Relaxed surfaces of TeOIn3 (Pm-3m)

Miller indices refer to the conventional cell with roughly a = 4.8 Å. A slab's termination, or an adsorbate's site, needn't be the most stable one. Unless it was free, the lattice is the bulk crystal's, which may come from another functional.

A (100) slab (9 In, 3 O and 3 Te atoms), relaxed in r2SCAN+rVV10 with the first 5 atoms held:
15
Lattice="4.9099 0 0 0 4.9099 0 0 0 26.6148" pbc="T T F"
In 2.455 0 12.08
In 0 2.455 12.08
O 2.455 2.455 12.08
Te 0 0 14.535
In 2.455 2.455 14.535
In 2.455 0 7.056
In 0 2.455 7.056
O 2.455 2.455 7.908
Te 0 0 9.369
In 2.455 2.455 9.913
In 2.455 0 17.076
In 0 2.455 17.076
O 2.455 2.455 17.555
Te 0 0 19.046
In 2.455 2.455 19.788

A (211) slab (18 In, 6 O and 6 Te atoms), relaxed in r2SCAN+rVV10 with the first 15 atoms held:
30
Lattice="6.9437 0 0 0 8.5042 0 0 0 27.369" pbc="T T F"
In 0 0 11.179
Te 3.472 0 11.179
O 3.472 4.252 11.179
In 1.736 2.835 12.181
In 5.208 2.835 12.181
O 0 1.417 13.183
Te 0 5.669 13.183
In 3.472 5.669 13.183
In 1.736 0 14.186
In 5.208 0 14.186
In 0 2.835 15.188
Te 3.472 2.835 15.188
O 3.472 7.087 15.188
In 1.736 5.669 16.19
In 5.208 5.669 16.19
In 0 4.392 6.955
O 0 6.128 8.196
In 3.472 3.862 9.084
In 1.659 6.312 9.545
In 5.285 6.312 9.545
Te 0 2.732 9.78
In 3.472 0.325 16.647
Te 0 8.194 16.971
O 0 4.195 17.512
In 1.581 3.076 18.474
In 5.363 3.076 18.474
O 3.472 0.018 18.629
Te 3.472 5.308 18.761
In 1.661 0.225 19.812
In 5.283 0.225 19.812
